Relaxed structures: P-4m2 Si3Ge(112) [diamond structure (110)] on Pnma La2TiO5(100)

2 cells of Si3Ge(112) on 2 of La2TiO5(100), with [11-1] along [010]; the film is strained by +4.0% and +1.1% in the plane and −1.5% along its normal. The learned potential PET-MAD placed the film on the substrate, for up to three pairs of terminations. DFT then relaxed up to 6 Å on each side of the interface, with the rest of the substrate held and the rest of the film rigid, and the same atoms of each slab alone.

The interface (Ge24H8La32O80Si72Ti16), relaxed in r2SCAN+rVV10:
232
Lattice="7.8388 0 0 0 11.378 0 0 0 60.48" pbc="T T F"
O 1.032 2.656 7.857
O 4.952 2.656 7.857
O 2.152 6.862 7.859
O 6.072 6.862 7.859
La 1.006 8.632 8.559
La 4.925 8.632 8.559
La 1.021 4.947 8.71
La 4.94 4.947 8.71
Ti 1.013 1.663 9.274
Ti 4.933 1.663 9.274
O 1.003 11.027 9.476
O 4.923 11.027 9.476
O 2.96 1.522 9.859
O 6.88 1.522 9.859
O 2.921 8.739 9.86
O 6.84 8.739 9.86
O 2.931 5.195 10.104
O 6.851 5.195 10.104
O 0.916 7.019 10.321
O 4.835 7.019 10.321
O 0.998 3.172 10.421
O 4.918 3.172 10.421
Ti 2.892 6.992 10.695
Ti 6.811 6.992 10.695
La 2.953 10.841 11.107
La 6.873 10.841 11.107
La 2.953 3.267 11.71
La 6.872 3.267 11.71
O 2.911 7.204 12.441
O 6.83 7.204 12.441
O 0.986 10.202 12.57
O 4.906 10.202 12.57
O 2.939 1.163 12.825
O 6.859 1.163 12.825
O 0.98 3.755 13.141
O 4.899 3.755 13.141
La 0.98 8.131 13.785
La 4.899 8.131 13.785
La 0.98 0.696 14.226
La 4.899 0.696 14.226
Ti 0.98 4.234 14.86
Ti 4.899 4.234 14.86
O 2.939 8.293 15.141
O 6.859 8.293 15.141
O 0.98 6.08 15.227
O 4.899 6.08 15.227
O 2.939 4.272 15.346
O 6.859 4.272 15.346
O 0.98 9.961 15.616
O 4.899 9.961 15.616
O 2.939 0.391 15.736
O 6.859 0.391 15.736
O 0.98 2.604 15.822
O 4.899 2.604 15.822
Ti 2.939 9.923 16.103
Ti 6.859 9.923 16.103
La 2.939 6.385 16.736
La 6.859 6.385 16.736
La 2.939 2.442 17.178
La 6.859 2.442 17.178
O 2.939 9.444 17.822
O 6.859 9.444 17.822
O 0.98 6.853 18.138
O 4.899 6.853 18.138
O 2.939 4.526 18.322
O 6.859 4.526 18.322
O 0.98 1.934 18.639
O 4.899 1.934 18.639
La 0.98 8.936 19.283
La 4.899 8.936 19.283
La 0.98 4.993 19.724
La 4.899 4.993 19.724
Ti 0.98 1.455 20.358
Ti 4.899 1.455 20.358
O 2.939 8.774 20.639
O 6.859 8.774 20.639
O 0.98 10.988 20.725
O 4.899 10.988 20.725
O 2.939 1.417 20.844
O 6.859 1.417 20.844
O 0.98 7.106 21.114
O 4.899 7.106 21.114
O 2.939 5.298 21.233
O 6.859 5.298 21.233
O 0.98 3.085 21.32
O 4.899 3.085 21.32
Ti 2.939 7.144 21.601
Ti 6.859 7.144 21.601
La 2.939 10.682 22.235
La 6.859 10.682 22.235
La 2.939 3.247 22.676
La 6.859 3.247 22.676
O 2.939 7.623 23.32
O 6.859 7.623 23.32
O 0.979 10.197 23.632
O 4.899 10.198 23.638
O 2.939 1.155 23.783
O 6.858 1.155 23.782
O 0.979 3.687 24.172
O 4.898 3.678 24.176
La 0.979 8.157 24.822
La 4.899 8.158 24.827
La 0.978 0.702 25.178
La 4.898 0.704 25.181
Ti 0.976 4.184 25.881
Ti 4.898 4.183 25.885
O 2.939 8.283 26.229
O 6.86 8.285 26.229
O 2.938 4.262 26.256
O 6.859 4.269 26.254
O 0.979 6.062 26.341
O 4.898 6.059 26.349
O 2.94 0.373 26.625
O 6.859 0.378 26.627
O 0.979 9.977 26.569
O 4.899 9.976 26.579
O 0.974 2.572 26.849
O 4.903 2.579 26.863
Ti 2.922 9.969 27.132
Ti 6.845 9.975 27.131
La 2.934 6.329 27.704
La 6.862 6.336 27.7
La 2.932 2.288 28.188
La 6.863 2.291 28.202
O 2.913 9.762 28.91
O 6.865 9.787 28.909
O 2.896 4.354 29.078
O 6.889 4.37 29.078
Ge 4.881 0.73 30.221
Si 0.988 0.709 30.257
Ge 4.883 6.52 30.323
Si 6.87 10.704 30.348
Si 0.987 6.507 30.368
Si 2.917 10.666 30.357
Si 2.91 5.094 30.6
Si 6.878 5.128 30.591
Si 1.002 2.092 32.215
Si 4.869 2.085 32.245
Si 1 7.888 32.249
Si 2.939 3.496 32.314
Ge 6.851 3.489 32.308
Si 4.869 7.871 32.273
Si 2.94 9.26 32.27
Ge 6.848 9.255 32.264
Ge 0.973 0.71 34.184
Si 4.894 0.71 34.176
Si 2.954 4.992 34.172
Si 6.831 4.995 34.199
Ge 0.973 6.414 34.165
Si 4.893 6.412 34.158
Si 2.955 10.693 34.166
Si 6.832 10.694 34.193
Si 4.922 2.135 36.08
Si 0.945 2.16 36.109
Ge 2.941 3.546 36.101
Si 6.847 3.561 36.088
Si 0.945 7.85 36.109
Si 4.922 7.824 36.08
Ge 2.941 9.235 36.101
Si 6.847 9.25 36.088
Si 0.959 0.717 37.998
Ge 4.892 0.701 38.012
Si 2.895 5.005 38.019
Si 6.872 4.979 37.99
Si 0.959 6.406 37.998
Ge 4.892 6.39 38.012
Si 2.895 10.694 38.019
Si 6.872 10.668 37.99
Si 0.984 2.135 39.901
Si 4.846 2.16 39.929
Ge 6.842 3.546 39.922
Si 2.91 3.561 39.908
Si 0.984 7.824 39.901
Si 4.846 7.85 39.929
Ge 6.842 9.235 39.922
Si 2.91 9.25 39.908
Ge 0.954 0.701 41.832
Si 4.86 0.717 41.819
Si 2.934 4.979 41.811
Si 6.796 5.005 41.84
Ge 0.954 6.39 41.832
Si 4.86 6.406 41.819
Si 2.934 10.668 41.811
Si 6.796 10.694 41.84
Si 4.885 2.135 43.721
Si 0.908 2.16 43.75
Ge 2.905 3.546 43.742
Si 6.811 3.561 43.729
Si 0.908 7.85 43.75
Si 4.885 7.824 43.721
Ge 2.905 9.235 43.742
Si 6.811 9.25 43.729
Si 0.922 0.717 45.639
Si 6.835 4.979 45.632
Si 0.922 6.406 45.639
Si 6.835 10.668 45.632
Ge 4.855 0.701 45.653
Si 2.859 5.005 45.66
Ge 4.855 6.39 45.653
Si 2.859 10.694 45.66
Si 0.96 2.144 47.532
Si 2.891 3.561 47.543
Si 0.96 7.833 47.532
Si 2.891 9.25 47.543
Si 4.824 2.155 47.572
Ge 6.817 3.546 47.56
Si 4.824 7.844 47.572
Ge 6.817 9.235 47.56
Si 4.85 0.704 49.445
Si 2.917 4.996 49.435
Si 4.85 6.393 49.445
Si 2.917 10.685 49.435
Ge 0.944 0.711 49.468
Si 6.793 5.016 49.469
Ge 0.944 6.4 49.468
Si 6.793 10.705 49.469
Si 0.915 2.209 51.335
Si 4.878 2.155 51.299
Ge 2.913 3.525 51.316
Si 6.8 3.534 51.3
Si 4.878 7.844 51.299
Si 0.915 7.899 51.335
Ge 2.913 9.214 51.316
Si 6.8 9.223 51.3
H 0.916 1.396 52.589
H 4.889 1.356 52.562
H 6.771 4.316 52.574
H 2.936 4.369 52.604
H 4.889 7.045 52.562
H 0.916 7.085 52.589
H 6.771 10.005 52.574
H 2.936 10.058 52.604

The strained slab of P-4m2 Si3Ge(112) [diamond structure (110)] alone (Ge24H8Si72), relaxed in r2SCAN+rVV10:
104
Lattice="7.8388 0 0 0 11.378 0 0 0 35.84" pbc="T T F"
Ge 4.853 0.844 6.733
Ge 4.853 6.532 6.733
Si 0.978 0.677 6.978
Si 0.978 6.366 6.978
Si 6.795 5.353 7.526
Si 6.795 11.042 7.526
Si 2.961 5.292 7.551
Si 2.961 10.981 7.551
Si 0.984 2.119 8.838
Si 0.984 7.808 8.838
Si 4.855 2.038 8.875
Si 2.946 3.434 8.908
Ge 6.812 3.437 8.873
Si 4.855 7.727 8.875
Si 2.946 9.123 8.908
Ge 6.812 9.126 8.873
Ge 0.958 0.696 10.786
Si 4.884 0.675 10.796
Si 2.941 4.972 10.771
Si 6.82 4.97 10.798
Ge 0.958 6.385 10.786
Si 4.884 6.364 10.796
Si 2.941 10.661 10.771
Si 6.82 10.659 10.798
Si 0.933 2.131 12.723
Si 4.909 2.105 12.695
Ge 2.929 3.516 12.716
Si 6.835 3.532 12.702
Si 0.933 7.82 12.723
Si 4.909 7.794 12.695
Ge 2.929 9.205 12.716
Si 6.835 9.221 12.702
Si 0.947 0.687 14.613
Ge 4.88 0.672 14.626
Si 6.86 4.95 14.605
Si 2.883 4.976 14.633
Si 0.947 6.376 14.613
Ge 4.88 6.361 14.626
Si 6.86 10.639 14.605
Si 2.883 10.665 14.633
Si 0.972 2.105 16.515
Si 4.834 2.131 16.544
Si 2.897 3.532 16.523
Ge 6.83 3.516 16.536
Si 0.972 7.794 16.515
Si 4.834 7.82 16.544
Si 2.897 9.221 16.523
Ge 6.83 9.205 16.536
Ge 0.942 0.672 18.446
Si 4.848 0.687 18.433
Si 2.922 4.95 18.425
Ge 0.942 6.361 18.446
Si 4.848 6.376 18.433
Si 2.922 10.639 18.425
Si 6.784 4.976 18.454
Si 6.784 10.665 18.454
Si 4.873 2.105 20.335
Si 6.798 3.532 20.343
Si 4.873 7.794 20.335
Si 6.798 9.221 20.343
Si 0.896 2.131 20.364
Ge 2.892 3.516 20.357
Si 0.896 7.82 20.364
Ge 2.892 9.205 20.357
Si 6.823 4.95 22.246
Si 6.823 10.639 22.246
Si 0.91 0.687 22.254
Ge 4.843 0.672 22.267
Si 2.846 4.976 22.275
Si 0.91 6.376 22.254
Ge 4.843 6.361 22.267
Si 2.846 10.665 22.275
Si 0.948 2.115 24.146
Si 0.948 7.804 24.146
Si 4.811 2.126 24.186
Si 2.878 3.531 24.157
Ge 6.805 3.517 24.174
Si 4.811 7.815 24.186
Si 2.878 9.22 24.157
Ge 6.805 9.206 24.174
Si 2.905 4.966 26.05
Si 2.905 10.655 26.05
Ge 0.932 0.681 26.082
Si 4.838 0.674 26.059
Si 6.781 4.986 26.083
Ge 0.932 6.37 26.082
Si 4.838 6.363 26.059
Si 6.781 10.675 26.083
Si 4.866 2.125 27.913
Si 0.902 2.18 27.95
Ge 2.901 3.496 27.93
Si 6.788 3.505 27.914
Si 4.866 7.814 27.913
Si 0.902 7.869 27.95
Ge 2.901 9.185 27.93
Si 6.788 9.194 27.914
H 4.877 1.326 29.176
H 0.903 1.367 29.204
H 2.924 4.339 29.218
H 6.759 4.287 29.189
H 4.877 7.015 29.176
H 0.903 7.056 29.204
H 2.924 10.028 29.218
H 6.759 9.976 29.189
